Relaxed surfaces of AgPt4Au (Cm)

Miller indices refer to the conventional cell with roughly a = 12.2 Å, b = 2.8 Å, c = 17.1 Å, beta = 103.3°. A slab's termination, or an adsorbate's site, needn't be the most stable one. Unless it was free, the lattice is the bulk crystal's, which may come from another functional.

A (001) slab (3 Ag, 3 Au and 12 Pt atoms, net moment 1.4 μB), relaxed in r2SCAN with the first 8 atoms held:
18
Lattice="2.8009 0 0 -1.4005 6.0971 0 0 0 30.1152" pbc="T T F"
Pt 0 5.591 11.855
Pt 0 1.755 12.749
Pt 1.4 4.004 13.658
Pt 1.4 0.171 14.54
Pt 0 2.415 15.458
Pt 1.4 4.68 16.343
Pt 1.4 0.816 17.285
Pt 0 3.035 18.171
Au -0.001 0.49 7.332
Au 1.4 2.835 8.019
Pt -0.001 4.966 9.126
Pt 0 1.126 10.068
Pt 1.4 3.354 10.92
Pt 1.401 5.245 19.05
Ag 1.401 1.407 20.052
Ag 0.001 3.772 20.992
Ag 1.401 5.961 22.037
Au 1.402 2.179 22.842

A (001) slab (3 Ag, 3 Au and 12 Pt atoms, net moment 0.8 μB), relaxed in r2SCAN with the first 8 atoms held:
18
Lattice="2.8009 0 0 -1.4005 6.0971 0 0 0 30.1627" pbc="T T F"
Pt 0 5.09 12.03
Pt 0 1.222 12.93
Pt 1.4 3.468 13.849
Pt 0 5.729 14.744
Pt 0 1.881 15.653
Pt 1.4 4.145 16.535
Pt 1.4 0.292 17.452
Pt 0 2.557 18.337
Ag 1.399 5.949 7.327
Au 1.399 2.179 8.023
Au -0.002 4.335 9.167
Au -0.001 0.622 10.118
Pt 1.4 2.868 11.152
Pt 1.401 4.81 19.284
Pt 1.401 0.917 20.185
Pt 0.002 3.17 21.023
Ag 1.402 5.354 22.138
Ag 1.402 1.658 22.901

A (103) slab (15 Ag, 15 Au and 60 Pt atoms, net moment 9.1 μB), relaxed in r2SCAN with the first 36 atoms held:
90
Lattice="2.8009 0 0 0 43.8924 0 0 0 26.0374" pbc="T T F"
Pt 1.4 6.121 11.742
Pt 1.4 1.326 11.795
Pt 0 3.73 11.775
Au 0 8.584 11.836
Au 1.4 11.081 11.801
Pt 1.4 40.361 11.843
Pt 0 42.792 11.805
Au 0 13.56 11.932
Ag 1.4 16.054 11.902
Ag 1.4 20.991 11.942
Pt 0 33.081 11.925
Pt 1.4 35.506 11.914
Pt 0 37.935 11.863
Ag 0 18.505 11.993
Pt 0 23.459 12.02
Pt 1.4 25.837 11.986
Pt 0 28.226 11.956
Pt 1.4 30.65 11.973
Pt 0 0.488 14.073
Au 0 5.448 14.133
Pt 1.4 37.158 14.137
Pt 0 39.585 14.127
Pt 1.4 41.989 14.107
Au 1.4 2.951 14.168
Ag 0 10.421 14.233
Pt 0 29.872 14.246
Pt 1.4 32.301 14.194
Pt 0 34.727 14.174
Au 1.4 7.926 14.264
Ag 1.4 12.871 14.325
Ag 0 15.357 14.273
Pt 0 20.203 14.318
Pt 1.4 22.592 14.287
Pt 0 25.016 14.304
Pt 1.4 27.448 14.256
Pt 1.4 17.826 14.352
Pt 0 0.267 7.196
Pt 1.4 2.574 7.192
Ag 1.4 32.413 7.204
Pt 1.4 41.825 7.241
Pt 0 4.876 7.335
Ag 1.4 27.439 7.302
Ag 0 29.908 7.307
Pt 1.4 37.179 7.324
Pt 0 39.495 7.29
Au 0 24.941 7.399
Pt 0 34.874 7.414
Pt 0 6.82 9.298
Au 1.4 13.826 9.339
Pt 1.4 9.131 9.388
Pt 0 11.42 9.37
Au 0 16.319 9.386
Pt 0 1.992 9.524
Au 1.4 18.842 9.528
Ag 0 21.362 9.515
Pt 1.4 43.508 9.532
Pt 1.4 4.417 9.561
Ag 1.4 23.894 9.633
Pt 0 31.498 9.613
Pt 1.4 33.867 9.63
Pt 1.4 38.74 9.621
Pt 0 41.137 9.581
Ag 0 26.588 9.659
Pt 1.4 29.119 9.676
Pt 0 36.316 9.681
Pt 0 31.499 16.442
Pt 0 36.301 16.399
Pt 1.4 38.76 16.423
Pt 1.4 24.216 16.497
Pt 0 26.671 16.507
Pt 1.4 29.082 16.491
Pt 1.4 33.92 16.465
Au 1.4 43.612 16.496
Au 0 2.183 16.601
Ag 1.4 4.695 16.566
Ag 0 7.277 16.64
Pt 0 17.041 16.617
Au 0 41.162 16.591
Ag 1.4 9.925 16.69
Pt 0 12.392 16.664
Pt 1.4 14.697 16.676
Pt 1.4 19.433 16.674
Pt 0 21.772 16.736
Pt 0 23.69 18.701
Pt 0 32.967 18.733
Au 0 37.835 18.682
Pt 1.4 26.008 18.831
Pt 0 28.318 18.814
Pt 1.4 30.652 18.779
Au 1.4 35.376 18.941
